Relaxed structures: C2/m MgMoO4(110) on I-42d MgSiAs2(110)

1 cell of MgMoO4(110) on 1 of MgSiAs2(110), with [001] along [1-11]; the film is strained by −1.4% and −4.2% in the plane and +2.5% along its normal. The learned potential PET-MAD placed the film on the substrate, for up to three pairs of terminations. DFT then relaxed up to 6 Å on each side of the interface, with the rest of the substrate held and the rest of the film rigid, and the same atoms of each slab alone.

The interface (22 As, 23 Mg, 12 Mo, 48 O and 11 Si atoms), relaxed in r2SCAN+rVV10:
116
Lattice="6.7728 0 0 -1.6317 6.5733 0 0 0 56" pbc="T T F"
As 2.392 0.627 6.827
As 5.247 4.167 7.261
Mg 2.841 3.062 7.613
Si -1.135 6.445 7.707
Mg 3.322 0.008 9.245
As 5.782 0.911 9.156
Si -0.794 3.27 9.32
As 1.436 4.006 9.553
As 4.841 3.976 11.28
Mg 5.123 6.568 11.436
Si 2.594 3.285 11.458
As 2.433 0.935 11.568
As 1.613 4.227 13.371
Si 3.386 0 13.522
Mg -0.816 3.287 13.522
As 5.63 0.703 13.672
As 2.243 0.703 15.458
Si 0 0 15.608
Mg 2.571 3.287 15.608
As 4.999 4.227 15.759
As 5.815 0.94 17.544
Mg 3.386 0 17.694
Si -0.816 3.287 17.694
As 1.427 3.99 17.845
As 4.814 3.99 19.63
Mg 0 0 19.781
Si 2.571 3.287 19.781
As 2.429 0.94 19.931
As 1.613 4.227 21.716
Si 3.386 0 21.867
Mg -0.816 3.287 21.867
As 5.63 0.703 22.017
As 2.225 0.733 23.795
Si 5.138 6.566 23.943
Mg 2.565 3.331 24.003
As 5.018 4.224 24.073
As 5.757 0.942 25.849
Si -0.742 3.266 25.965
Mg 3.281 0.075 26.081
As 1.45 4.058 26.296
As 4.87 3.935 27.834
Mg 6.742 0.006 28.059
Si 2.691 3.128 28.072
As 2.448 0.874 28.377
O 2.584 3.936 29.665
O 4.576 6.361 30.141
Mg 4.658 4.12 30.428
O -0.242 4.781 30.68
Mg 1.501 0.281 30.794
O 0.764 2.227 30.804
O 4.569 2.166 30.832
Mo 1.254 3.879 31.016
O 1.831 6.167 31.135
Mo 4.944 0.533 31.253
O 4.505 4.208 32.46
O 1.757 4.023 32.671
O 1.412 0.63 32.77
O 5.454 0.42 32.915
Mo 4.888 4.026 34.149
Mo 1.715 0.858 34.461
O -0.313 4.742 34.454
O 4.953 2.385 34.699
Mg 1.64 4.488 34.713
O 2.033 2.529 34.796
O 1.6 6.558 34.832
Mg 5.149 0.427 34.938
O 3.627 4.898 35.132
O 0.28 0.512 35.476
O 1.54 4.619 36.815
O 4.962 0.241 37.158
Mg 3.45 4.707 37.337
O 5.365 5.098 37.431
O 3.587 2.738 37.48
Mg 0.148 0.633 37.563
O 2.102 0.375 37.673
O -0.102 2.617 37.72
Mo 0.134 4.331 37.898
Mo 3.639 1.113 38.07
O 3.238 4.543 39.367
O -0.105 0.782 39.595
O 0.434 4.746 39.565
O 3.869 0.986 39.794
Mo 3.465 4.413 41.09
Mo 0.196 1.194 41.261
O 0.424 2.909 41.439
O 5.002 5.15 41.49
Mg 0.184 4.896 41.599
O 1.74 0.433 41.728
O 3.518 2.789 41.682
Mg 3.656 0.821 41.824
O 2.142 5.286 42.002
O 5.567 0.901 42.347
O 0.054 5.008 43.686
O 3.477 0.63 44.028
O 2.116 3.139 44.162
Mg 1.965 5.095 44.207
O 3.891 5.525 44.29
Mg 5.431 1.032 44.491
O 0.613 0.824 44.552
O 5.108 3.007 44.616
Mo 5.412 4.716 44.741
Mo 2.158 1.566 44.871
O 1.925 4.817 46.262
O -0.981 5.164 46.373
O 5.321 1.17 46.555
O 2.4 1.572 46.595
Mo 2.062 4.79 48.008
Mo 5.566 1.625 48.229
Mg -1.191 5.331 48.33
O 5.835 3.349 48.379
O 3.631 5.426 48.476
Mg 2.225 1.262 48.57
O 1.938 3.205 48.714
O 0.73 5.798 48.686
O 0.294 0.781 48.82
O 4.112 1.334 49.166

The strained slab of C2/m MgMoO4(110) alone (12 Mg, 12 Mo and 48 O atoms), relaxed in r2SCAN+rVV10:
72
Lattice="6.7728 0 0 -1.6317 6.5733 0 0 0 33.6" pbc="T T F"
O 2.975 4.2 7.207
O 0.022 4.763 7.546
O 5.159 2.337 7.628
O 4.724 6.313 7.673
Mg 4.863 4.274 7.803
O 3.459 0.12 7.897
Mg 1.505 0.218 8.049
O 1.243 2.203 8.038
Mo 1.523 3.93 8.152
Mo 5.032 0.76 8.347
O 4.679 3.96 9.781
O 1.771 4.407 9.818
O 1.292 0.338 10.008
O 5.18 0.738 10.092
Mo 4.932 3.952 11.505
Mo 1.687 0.814 11.629
O 2 2.524 11.726
O -0.29 4.679 11.833
Mg 1.668 4.499 11.89
O 3.205 0.004 12.08
Mg 5.132 0.428 12.138
O 4.952 2.38 12.215
O 3.627 4.914 12.348
O 0.279 0.528 12.692
O 1.539 4.635 14.031
O 4.962 0.258 14.374
Mg 3.449 4.723 14.553
O 5.364 5.114 14.647
O 3.587 2.754 14.696
Mg 0.147 0.65 14.779
O 2.102 0.391 14.889
O -0.102 2.634 14.936
Mo 0.133 4.347 15.114
Mo 3.638 1.129 15.287
O 3.237 4.559 16.583
O -0.105 0.798 16.811
O 0.433 4.762 16.781
O 3.869 1.002 17.01
Mo 3.465 4.43 18.306
Mo 0.196 1.211 18.477
O 0.424 2.925 18.655
O 5.001 5.167 18.706
Mg 0.184 4.912 18.815
O 1.74 0.449 18.944
O 3.517 2.805 18.898
Mg 3.655 0.837 19.04
O 2.142 5.303 19.218
O 5.567 0.917 19.563
O 0.054 5.024 20.902
O 3.477 0.646 21.244
O 2.115 3.155 21.378
Mg 1.964 5.112 21.423
O 3.89 5.541 21.506
Mg 5.43 1.048 21.707
O 0.612 0.84 21.768
O 5.108 3.023 21.832
Mo 5.411 4.732 21.957
Mo 2.157 1.583 22.087
O 1.925 4.833 23.478
O -0.982 5.18 23.589
O 5.32 1.186 23.771
O 2.399 1.589 23.811
Mo 2.062 4.806 25.224
Mo 5.565 1.641 25.445
Mg -1.192 5.347 25.546
O 5.834 3.365 25.595
O 3.63 5.442 25.692
Mg 2.225 1.279 25.786
O 1.937 3.221 25.93
O 0.729 5.815 25.902
O 0.293 0.797 26.036
O 4.111 1.351 26.382
